Relaxed point defects in Sn5O6 (P21/c)

Each is one defect in a periodic cell, named by the atoms that it adds and removes. Nearby atoms may have rearranged, and its site needn't be the most stable one. Unless it was free, the lattice is the bulk crystal's, which may come from another functional.

One interstitial H atom (HO48Sn40, charge +1), loosely relaxed in r2SCAN+rVV10:
89
Lattice="0.1843 9.6907 -5.7682 0.1843 -9.6907 -5.7682 -13.536 0 0.0231" pbc="T T T"
O -7.031 0.917 -10.802
Sn -5.122 0.034 -10.49
O -0.413 -1.527 -10.37
Sn -7.828 -2.421 -9.677
Sn -7.784 2.466 -9.662
O -12.612 0.74 -9.594
Sn -10.423 -0.124 -9.547
O -5.941 -1.508 -9.378
O -5.866 3.327 -9.386
H -13.078 0.137 -8.933
O -1.589 -3.266 -8.8
O -1.623 1.625 -8.819
Sn -13.227 -2.476 -8.636
Sn 0.226 2.547 -8.58
O -11.318 -1.619 -8.458
O -11.39 3.268 -8.483
O -7.116 -3.32 -7.92
O -7.06 1.53 -7.921
Sn -2.406 -4.87 -7.755
Sn -2.39 0.01 -7.771
Sn -2.48 4.923 -7.714
Sn -5.193 -2.444 -7.642
O -0.374 -0.776 -7.646
Sn -5.154 2.429 -7.615
O -0.528 -5.797 -7.457
O -0.6 3.979 -7.433
O -12.546 -3.34 -6.912
O -12.565 1.564 -6.901
O -12.555 6.339 -6.944
Sn -7.898 -4.868 -6.791
Sn -7.863 -0.013 -6.81
Sn -7.896 4.839 -6.803
Sn -10.656 2.431 -6.668
Sn -10.671 7.242 -6.674
Sn -10.636 -7.269 -6.649
Sn -10.65 -2.442 -6.617
O -5.977 -5.735 -6.505
O -5.965 -0.909 -6.497
O -5.985 3.957 -6.496
O -1.695 -4.016 -5.954
O -1.683 0.84 -5.967
O -1.69 -8.877 -5.95
O -1.715 5.745 -5.923
Sn -13.331 0.02 -5.753
Sn -13.337 -4.854 -5.749
Sn 0.172 4.871 -5.748
O -11.444 -5.694 -5.571
O -11.447 -0.826 -5.581
O -11.47 3.997 -5.58
O -11.473 8.833 -5.553
O -7.185 -3.952 -5.033
O -7.181 0.881 -5.037
O -7.198 5.756 -5.038
Sn -2.474 -7.264 -4.896
Sn -2.509 -2.425 -4.896
Sn -2.49 2.428 -4.872
Sn -2.521 7.296 -4.818
Sn -5.263 -4.82 -4.745
O -0.607 -1.514 -4.655
Sn -5.258 0.009 -4.736
Sn -5.282 4.863 -4.731
O -0.569 -6.376 -4.6
O -0.622 3.37 -4.565
O -12.623 -3.924 -4.053
O -12.631 0.924 -4.03
O -12.594 5.768 -4.047
Sn -7.975 -2.405 -3.91
Sn -7.994 2.423 -3.927
Sn -10.738 -4.837 -3.773
Sn -10.745 0.011 -3.759
Sn -10.722 4.812 -3.779
O -6.06 -1.528 -3.611
O -6.09 3.321 -3.623
O -1.799 -3.27 -3.094
O -1.784 1.554 -3.073
Sn 0.09 -2.432 -2.921
Sn -13.439 2.409 -2.847
O -11.571 -1.562 -2.685
O -11.558 3.263 -2.67
O -7.293 1.534 -2.154
O -7.272 -3.311 -2.145
Sn -2.623 -0.008 -2.001
Sn -5.375 2.411 -1.864
Sn -5.37 -2.412 -1.832
O -0.736 -0.945 -1.756
O -12.724 1.487 -1.098
Sn -8.1 0.003 -1.031
O -6.184 -0.872 -0.724
Sn -0.007 -0.069 -0.063

One interstitial H atom (HO48Sn40, charge -1), loosely relaxed in r2SCAN+rVV10:
89
Lattice="0.1843 9.6907 -5.7682 0.1843 -9.6907 -5.7682 -13.536 0 0.0231" pbc="T T T"
O -7.117 0.751 -10.676
Sn -5.076 0.076 -10.443
O -0.451 -1.443 -10.329
O -12.431 0.976 -9.84
Sn -7.854 -2.376 -9.651
Sn -7.823 2.399 -9.665
Sn -10.569 0.021 -9.515
O -5.953 -1.562 -9.367
O -5.875 3.241 -9.425
O -1.58 -3.276 -8.863
O -1.581 1.539 -8.842
Sn -13.255 -2.404 -8.626
Sn -13.252 2.427 -8.619
O -11.39 -1.53 -8.415
O -11.384 3.319 -8.416
O -7.156 -3.309 -7.883
O -7.129 1.565 -7.859
Sn -2.412 -4.836 -7.773
Sn -2.419 -0.004 -7.72
Sn -2.407 4.839 -7.743
Sn -5.225 -2.436 -7.625
Sn -5.201 2.424 -7.598
O -0.552 -5.813 -7.439
O -0.539 -0.948 -7.433
O -0.539 3.89 -7.434
O -12.527 -3.387 -6.957
O -12.501 1.465 -6.952
O -12.518 6.315 -6.953
Sn -7.773 -4.944 -6.811
Sn -7.929 4.861 -6.805
Sn -7.909 0.013 -6.738
Sn -10.652 -7.275 -6.638
O -5.796 -5.642 -6.578
Sn -10.659 -2.441 -6.647
Sn -10.647 2.434 -6.638
Sn -10.657 7.277 -6.64
O -6.011 -0.898 -6.47
O -6.002 4.01 -6.526
O -1.689 -8.799 -5.976
H -5.099 -8.118 -5.992
O -1.685 -3.964 -5.974
O -1.662 0.915 -5.962
O -1.677 5.741 -5.975
Sn 0.184 -9.679 -5.77
Sn 0.182 -4.845 -5.769
Sn -13.342 0.015 -5.736
Sn -13.344 4.861 -5.738
O -11.478 -5.724 -5.533
O -11.481 -0.892 -5.536
O -11.474 3.979 -5.528
O -11.475 8.827 -5.534
O -7.247 5.811 -5.068
O -7.124 -3.995 -5.031
O -7.16 0.925 -4.996
Sn -2.507 -2.411 -4.871
Sn -2.507 7.298 -4.87
Sn -2.498 -7.259 -4.846
Sn -2.504 2.449 -4.839
Sn -5.211 -4.88 -4.721
Sn -5.251 0.023 -4.719
Sn -5.354 4.903 -4.714
O -0.642 -1.446 -4.553
O -0.636 -6.298 -4.547
O -0.63 3.408 -4.546
O -12.615 -3.872 -4.072
O -12.575 0.983 -4.077
O -12.599 5.83 -4.071
Sn -7.947 -2.433 -3.955
Sn -10.753 -4.825 -3.761
Sn -10.731 -0.009 -3.769
Sn -8.023 2.412 -3.824
Sn -10.743 4.862 -3.748
O -6.07 -1.504 -3.586
O -6.247 3.456 -3.592
O -1.774 -3.304 -3.092
O -1.724 1.516 -3.113
Sn 0.089 -2.415 -2.88
Sn -13.425 2.431 -2.861
O -11.575 -1.537 -2.651
O -11.569 3.322 -2.637
O -7.29 -3.306 -2.162
O -7.2 1.529 -2.103
Sn -2.606 0.018 -1.997
Sn -5.221 2.389 -1.892
Sn -5.367 -2.439 -1.828
O -0.741 -0.957 -1.671
O -12.7 1.464 -1.185
Sn -8.017 -0.031 -1.02
O -6.132 -0.918 -0.672

One interstitial H atom (HO48Sn40, atomic moments summing to 0.7 μB), loosely relaxed in r2SCAN+rVV10:
89
Lattice="0.1843 9.6907 -5.7682 0.1843 -9.6907 -5.7682 -13.536 0 0.0231" pbc="T T T"
Sn 0.368 0.015 -11.525
O -7.042 0.853 -10.762
Sn -5.108 0.029 -10.494
O -0.464 -1.44 -10.316
O -12.428 0.977 -9.829
Sn -7.835 -2.399 -9.651
Sn -7.808 2.427 -9.667
Sn -10.571 0.023 -9.512
O -5.928 -1.524 -9.362
O -5.864 3.264 -9.408
O -1.589 -3.293 -8.856
O -1.582 1.556 -8.849
Sn 0.276 -2.405 -8.646
Sn -13.248 2.432 -8.613
O -11.393 -1.526 -8.41
O -11.38 3.315 -8.404
O -7.105 -3.312 -7.893
O -7.111 1.541 -7.891
Sn -2.409 -4.84 -7.75
Sn -2.411 0.006 -7.748
Sn -2.407 4.839 -7.744
Sn -5.19 -2.418 -7.615
Sn -5.193 2.413 -7.599
O -0.559 -5.808 -7.427
O -0.553 -0.954 -7.431
O -0.545 3.889 -7.428
O -12.525 -3.38 -6.954
O -12.514 1.464 -6.944
O -12.522 6.313 -6.948
Sn -7.851 -4.882 -6.792
Sn -7.908 -0.002 -6.771
Sn -7.927 4.847 -6.787
Sn -10.663 -7.269 -6.637
Sn -10.665 -2.424 -6.638
Sn -10.658 2.427 -6.623
Sn -10.668 7.276 -6.633
O -5.908 -5.719 -6.507
O -5.993 -0.888 -6.477
O -6.002 3.981 -6.515
H -4.694 -8.287 -6.152
O -1.689 -8.793 -5.966
O -1.686 -3.958 -5.966
O -1.684 0.9 -5.969
O -1.687 5.742 -5.971
Sn 0.182 0.011 -5.758
Sn 0.183 4.86 -5.757
Sn -13.344 -4.832 -5.741
O -11.47 -5.711 -5.53
O -11.488 -0.881 -5.523
O -11.484 3.976 -5.521
O -11.481 8.824 -5.524
O -7.163 -3.977 -5.021
O -7.186 0.917 -5.019
O -7.214 5.784 -5.045
Sn -2.471 -7.223 -4.855
Sn -2.506 -2.407 -4.857
Sn -2.505 2.446 -4.854
Sn -2.508 7.292 -4.86
Sn -5.244 -4.85 -4.709
Sn -5.281 0.017 -4.711
Sn -5.308 4.898 -4.748
O -0.613 -6.288 -4.544
O -0.65 -1.443 -4.544
O -0.645 3.407 -4.542
O -12.608 -3.862 -4.069
O -12.608 0.979 -4.066
O -12.612 5.831 -4.066
Sn -7.994 -2.431 -3.923
Sn -8.012 2.415 -3.859
Sn -10.754 0.013 -3.753
Sn -10.755 -4.825 -3.747
Sn -10.76 4.867 -3.744
O -6.099 -1.514 -3.592
O -6.161 3.404 -3.614
O -1.775 -3.301 -3.084
O -1.765 1.542 -3.088
Sn 0.091 -2.414 -2.876
Sn -13.442 2.433 -2.853
O -11.579 -1.527 -2.64
O -11.58 3.321 -2.637
O -7.295 -3.331 -2.158
O -7.176 1.511 -2.14
Sn -2.586 0 -1.977
Sn -5.305 2.47 -1.9
Sn -5.381 -2.45 -1.847
O -0.739 -0.958 -1.66
O -12.707 1.468 -1.179
Sn -8.05 -0.012 -1.036
O -6.185 -0.951 -0.682
